Relaxed structures: KNb0.5Sb0.5O3/CaZrO3 on CaZrO3(001)

Each layer is strained to the substrate's lattice, and an alloy is one ordered cell. In a superlattice, the layers' middles were held while the interfaces relaxed.

Bulk KNb0.5Sb0.5O3, strained in its (001) plane, started from a⁻a⁻c⁻ tilts (KNb0.5Sb0.5O3), relaxed in r2SCAN:
{"group": "I4/mmm", "cell": {"a": 5.671, "c": 7.931}, "sites": [["K", "4d", 0, 0.5, 0.25], ["Nb", "2a", 0, 0, 0], ["O", "4e", 0, 0, 0.25], ["O", "8h", 0.2499, 0.2499, 0], ["Sb", "2b", 0, 0, 0.5]]}

Bulk CaZrO3, strained in its (001) plane, started from a⁻a⁻c⁻ tilts (CaZrO3), relaxed in r2SCAN:
{"group": "C2/c", "cell": {"a": 9.891, "b": 5.671, "c": 5.671, "beta": 124.78}, "sites": [["Ca", "4e", 0, 0.2433, 0.75], ["O", "4e", 0, 0.1618, 0.25], ["O", "8f", 0.2077, 0.4416, 0.7662], ["Zr", "4d", 0.25, 0.25, 0.5]]}

A superlattice of the two layers (11 Ca, 13 K, 6 Nb, 72 O, 7 Sb and 11 Zr atoms), relaxed in r2SCAN:
120
Lattice="5.671 0 0 0 5.671 0 0.0004 0 47.8258" pbc="T T T"
Zr 0.03 0.003 0.002
Sb 2.796 2.849 0.04
O 4.023 1.325 0.387
O 4.348 4.076 0.379
O 0.469 0.188 2.03
Ca 5.653 2.612 1.95
O 2.361 2.996 1.998
Ca 2.806 5.472 1.957
O 3.89 1.045 3.611
O 4.61 3.876 3.612
Zr 2.868 2.826 4.039
Zr 5.635 5.663 4.033
O 1.129 1.685 4.447
O 1.71 4.519 4.427
Ca 2.763 0.254 5.997
O 3.447 2.595 6.018
Ca 0.07 3.091 6
O 5.056 5.427 6.026
O 1.128 1.706 7.565
O 1.707 4.541 7.565
Zr 0 0 8.018
Zr 2.836 2.836 8.018
O 3.964 1.13 8.471
O 4.543 3.965 8.471
O 0.604 0.229 10.023
Ca 5.61 2.574 10.023
O 2.232 3.065 10.023
Ca 2.897 5.41 10.023
O 3.964 1.13 11.574
O 4.543 3.965 11.574
Zr 0 0 12.027
Zr 2.836 2.836 12.027
O 1.128 1.706 12.48
O 1.707 4.541 12.48
Ca 2.774 0.261 14.032
O 3.439 2.606 14.032
Ca 0.061 3.097 14.032
O 5.067 5.442 14.032
O 1.128 1.699 15.547
O 1.688 4.537 15.59
Zr 5.65 0.021 16.024
Zr 2.827 2.834 16.026
O 3.93 1.113 16.459
O 4.53 3.975 16.525
O 0.574 0.296 18.02
O 2.243 3.009 18.021
Ca 5.575 2.63 18.118
Ca 2.857 5.41 18.06
O 3.957 1.185 19.574
O 4.497 4.01 19.765
Zr 0.022 0.036 19.986
Zr 2.745 2.815 20.017
O 1.679 4.572 20.175
O 0.973 1.845 20.443
K 2.846 0.059 22.081
O 3.2 2.835 22.119
Ca 5.606 3.083 22.072
O 5.507 5.527 22.143
O 1.415 1.444 23.909
O 1.408 4.193 23.904
Nb 5.659 0.032 24.038
Sb 2.861 2.848 24.043
O 4.3 1.427 24.115
O 4.295 4.233 24.158
O 2.788 2.813 26.015
O 0.095 5.67 26.042
K 2.848 5.666 26.036
K 0.022 2.842 26.051
O 1.437 1.415 28.035
O 4.266 1.414 27.988
Nb 2.841 2.83 28.012
O 1.438 4.245 28.029
O 4.266 4.246 27.985
Sb 0.016 5.666 28.007
K 0.004 2.833 29.989
O 2.855 2.833 29.985
K 2.845 5.668 29.988
O 5.668 5.666 29.984
Nb 0 0 31.964
O 1.418 1.417 31.964
O 4.254 1.417 31.964
Sb 2.836 2.836 31.964
O 1.417 4.254 31.964
O 4.254 4.254 31.964
O 0.001 0 33.946
K 2.836 0 33.946
K 0 2.835 33.946
O 2.835 2.836 33.947
Sb 0 0 35.929
O 1.419 1.418 35.929
O 4.253 1.418 35.929
Nb 2.836 2.836 35.929
O 1.418 4.253 35.929
O 4.253 4.253 35.929
O 0 0 37.912
K 2.835 0 37.912
K 0.001 2.836 37.912
O 2.836 2.835 37.912
Nb 0.004 0.008 39.89
O 1.418 1.425 39.882
O 4.255 1.425 39.895
Sb 2.836 2.844 39.894
O 1.418 4.262 39.881
O 4.255 4.262 39.895
O 0.025 0.014 41.867
K 2.834 0.017 41.868
K 0.008 2.852 41.867
O 2.813 2.852 41.87
Sb 0 0.026 43.843
O 4.252 1.45 43.798
O 4.245 4.274 43.801
O 1.423 1.447 43.879
Nb 2.856 2.861 43.855
O 1.425 4.273 43.882
O 5.553 0.021 45.787
K 2.83 0.054 45.788
K 0.005 2.885 45.779
O 2.97 2.848 45.868
O 1.236 1.685 47.746
O 1.64 4.442 47.75
